Relaxed structures: P63/mmc NbSe2(0001) on P43212 ZnP2(001)

12 cells of NbSe2(0001) on 5 of ZnP2(001), with [11-20] along [110]; the film is strained by +2.7% and −1.1% in the plane and −0.3% along its normal. The learned potential PET-MAD placed the film on the substrate, for up to three pairs of terminations. DFT then relaxed up to 6 Å on each side of the interface, with the rest of the substrate held and the rest of the film rigid, and the same atoms of each slab alone.

The interface (24 Nb, 80 P, 48 Se and 40 Zn atoms), relaxed in r2SCAN+rVV10:
192
Lattice="5.0366 5.0366 0 -15.1099 10.0732 0 0 0 43.2" pbc="T T F"
P -1.407 1.012 7.397
P -6.443 6.048 7.397
P -1.407 6.048 7.397
P -11.48 11.085 7.397
P -6.443 11.085 7.397
Zn -3.005 4.403 7.804
Zn 2.032 4.403 7.804
Zn -13.078 9.44 7.804
Zn -8.041 9.44 7.804
Zn -3.005 9.44 7.804
P -2.405 2.392 8.746
P -7.441 7.429 8.746
P -2.405 7.429 8.746
P -12.478 12.465 8.746
P -7.441 12.465 8.746
P 0.034 0.035 8.792
P -5.003 5.072 8.792
P 0.034 5.072 8.792
P -10.039 10.109 8.792
P -5.003 10.109 8.792
P 0.971 1.59 9.99
P -9.102 6.626 9.99
P -4.066 6.626 9.99
P 0.971 6.626 9.99
P -9.102 11.663 9.99
Zn -0.698 3.268 10.136
Zn -10.771 8.305 10.136
Zn -5.735 8.305 10.136
Zn -0.698 8.305 10.136
Zn -10.771 13.341 10.136
Zn -8.33 5.718 11.989
Zn -3.293 5.718 11.989
Zn 1.743 5.718 11.989
Zn -13.366 10.755 11.989
Zn -8.33 10.755 11.989
P -1.606 4.037 12.143
P 3.431 4.037 12.143
P -11.679 9.074 12.143
P -6.642 9.074 12.143
P -1.606 9.074 12.143
P -5.078 4.94 13.337
P -0.042 4.94 13.337
P -10.115 9.977 13.337
P -5.078 9.977 13.337
P -10.115 15.014 13.337
P -2.477 2.422 13.372
P -7.513 7.459 13.372
P -2.477 7.459 13.372
P -12.55 12.495 13.372
P -7.513 12.495 13.372
P -0.913 1.519 14.566
P -5.949 6.556 14.566
P -0.913 6.556 14.566
P -10.986 11.592 14.566
P -5.949 11.592 14.566
Zn -4.262 3.2 14.72
Zn 0.775 3.2 14.72
Zn -9.298 8.236 14.72
Zn -4.262 8.236 14.72
Zn -9.298 13.273 14.72
Zn -6.873 5.811 16.581
Zn -1.837 5.812 16.581
Zn 3.2 5.812 16.581
Zn -11.91 10.848 16.581
Zn -6.873 10.848 16.581
P -3.518 4.124 16.735
P 1.519 4.124 16.735
P -13.591 9.161 16.735
P -8.554 9.161 16.735
P -3.518 9.161 16.735
P -2.615 2.56 17.929
P 2.422 2.56 17.929
P -7.651 7.597 17.929
P -2.615 7.597 17.929
P -7.651 12.633 17.929
P -5.133 4.995 17.963
P -0.096 4.995 17.963
P 4.94 4.995 17.963
P -10.17 10.032 17.963
P -5.133 10.032 17.963
P -1.007 3.456 19.17
P -11.084 8.462 19.163
P -6.023 8.468 19.158
P -0.996 8.451 19.173
P -11.067 13.503 19.177
Zn 0.658 1.743 19.33
Zn -9.401 6.77 19.315
Zn -4.339 6.792 19.327
Zn 0.696 6.761 19.31
Zn -9.384 11.836 19.285
Zn -11.919 9.389 21.132
Zn 3.247 4.241 21.242
Zn -1.713 4.445 21.173
Zn -6.767 9.38 21.17
Zn -1.75 9.36 21.196
P -8.498 5.967 21.327
P 1.612 5.972 21.298
P -8.41 11.112 21.263
P -3.43 6.133 21.384
P -13.643 10.988 21.388
P -10.028 10.14 22.316
P -2.525 2.622 22.408
P -4.967 5.074 22.499
P -7.638 7.639 22.489
P 2.366 2.518 22.614
P 0.058 5.133 22.578
P -5.007 10.171 22.627
P -7.599 12.691 22.595
P -0.038 0.039 22.711
P -2.543 7.689 22.721
P -9.093 8.719 23.647
P -3.877 3.619 23.721
Zn -5.957 6.727 23.828
P -4.283 8.46 23.815
Zn -10.946 11.68 23.841
Zn -5.684 12.089 23.825
P -9.28 13.395 23.754
Zn -0.837 2.006 23.932
P 0.954 3.571 23.871
Zn -0.54 7.039 23.869
Se -7.348 9.718 26.111
Se -6.51 6.359 26.199
Se -9.945 7.128 26.226
Se -10.781 10.652 26.174
Se -8.27 13.162 26.234
Se 0.993 1.373 26.29
Se -2.277 2.166 26.331
Se 3.516 3.907 26.288
Se -3.117 5.508 26.288
Se -0.644 7.923 26.341
Se -3.968 8.847 26.29
Se 0.154 4.738 26.425
Nb -7.959 7.844 27.815
Nb -11.313 8.616 27.813
Nb -8.722 11.111 27.77
Nb -4.581 6.842 27.898
Nb -1.972 9.463 27.888
Nb -5.531 10.289 27.873
Nb -12.194 12.04 27.938
Nb -0.322 2.753 28.023
Nb -3.756 3.643 27.953
Nb 2.136 5.215 28.009
Nb -9.638 14.554 27.961
Nb -1.293 6.097 28.089
Se -4.016 8.9 29.435
Se -10.707 10.569 29.432
Se -6.589 6.414 29.484
Se -9.908 7.221 29.46
Se -7.417 9.732 29.515
Se -8.196 13.062 29.48
Se 1.055 1.317 29.636
Se -2.343 2.192 29.571
Se 3.583 3.827 29.624
Se -0.663 8.082 29.616
Se 0.19 4.707 29.679
Se -3.246 5.533 29.66
Se -0.902 0.728 32.573
Se 1.617 3.246 32.573
Se -1.741 4.086 32.573
Se -5.099 4.925 32.573
Se -8.457 5.764 32.573
Se 0.777 6.604 32.573
Se -2.581 7.443 32.573
Se -5.938 8.283 32.573
Se -9.296 9.122 32.573
Se -12.654 9.962 32.573
Se -6.778 11.64 32.573
Se -10.136 12.48 32.573
Nb -0.333 2.675 34.212
Nb -3.69 3.515 34.212
Nb 2.186 5.194 34.212
Nb -1.172 6.033 34.212
Nb -4.53 6.873 34.212
Nb -7.888 7.712 34.212
Nb -11.245 8.551 34.212
Nb -2.011 9.391 34.212
Nb -5.369 10.23 34.212
Nb -8.727 11.07 34.212
Nb -12.085 11.909 34.212
Nb -9.566 14.428 34.212
Se -0.905 0.725 35.87
Se 1.613 3.244 35.87
Se -1.744 4.083 35.87
Se -5.102 4.923 35.87
Se -8.46 5.762 35.87
Se 0.774 6.601 35.87
Se -2.584 7.441 35.87
Se -5.942 8.28 35.87
Se -9.299 9.12 35.87
Se -12.657 9.959 35.87
Se -6.781 11.638 35.87
Se -10.139 12.477 35.87

The strained slab of P63/mmc NbSe2(0001) alone (24 Nb and 48 Se atoms), relaxed in r2SCAN+rVV10:
72
Lattice="5.0366 5.0366 0 -15.1099 10.0732 0 0 0 23.04" pbc="T T F"
Se -2.215 1.938 6.713
Se 0.304 4.456 6.713
Se -3.054 5.296 6.713
Se -6.412 6.135 6.713
Se -9.77 6.975 6.713
Se -0.536 7.814 6.713
Se -3.894 8.654 6.713
Se -7.251 9.493 6.713
Se -10.609 10.332 6.713
Se -13.967 11.172 6.713
Se -8.091 12.851 6.713
Se -11.449 13.69 6.713
Nb -0.28 2.519 8.372
Nb -3.638 3.358 8.372
Nb 2.238 5.037 8.372
Nb -1.12 5.876 8.372
Nb -4.477 6.716 8.372
Nb -7.835 7.555 8.372
Nb -11.193 8.395 8.372
Nb -1.959 9.234 8.372
Nb -5.317 10.074 8.372
Nb -8.675 10.913 8.372
Nb -12.032 11.752 8.372
Nb -9.514 14.271 8.372
Se -2.216 1.935 10.017
Se 0.303 4.453 10.017
Se -3.055 5.293 10.017
Se -6.413 6.132 10.017
Se -9.771 6.972 10.017
Se -0.537 7.811 10.017
Se -3.894 8.651 10.017
Se -7.252 9.49 10.017
Se -10.61 10.329 10.017
Se -13.968 11.169 10.017
Se -8.092 12.848 10.017
Se -11.449 13.687 10.017
Se 1.696 3.05 12.991
Se -1.662 3.89 12.991
Se -5.02 4.729 12.991
Se 4.214 5.569 12.991
Se 0.856 6.408 12.991
Se -2.502 7.247 12.991
Se -5.859 8.087 12.991
Se -9.217 8.926 12.991
Se -12.575 9.766 12.991
Se -3.341 10.605 12.991
Se -6.699 11.445 12.991
Se -10.057 12.284 12.991
Nb -0.254 2.48 14.631
Nb -3.611 3.319 14.631
Nb 2.265 4.998 14.631
Nb -1.093 5.837 14.631
Nb -4.451 6.677 14.631
Nb -7.809 7.516 14.631
Nb -11.166 8.355 14.631
Nb -1.932 9.195 14.631
Nb -5.29 10.034 14.631
Nb -8.648 10.874 14.631
Nb -12.006 11.713 14.631
Nb -9.487 14.232 14.631
Se 1.692 3.048 16.289
Se -1.665 3.887 16.289
Se -5.023 4.727 16.289
Se 4.211 5.566 16.289
Se 0.853 6.405 16.289
Se -2.505 7.245 16.289
Se -5.863 8.084 16.289
Se -9.22 8.924 16.289
Se -12.578 9.763 16.289
Se -3.344 10.603 16.289
Se -6.702 11.442 16.289
Se -10.06 12.281 16.289
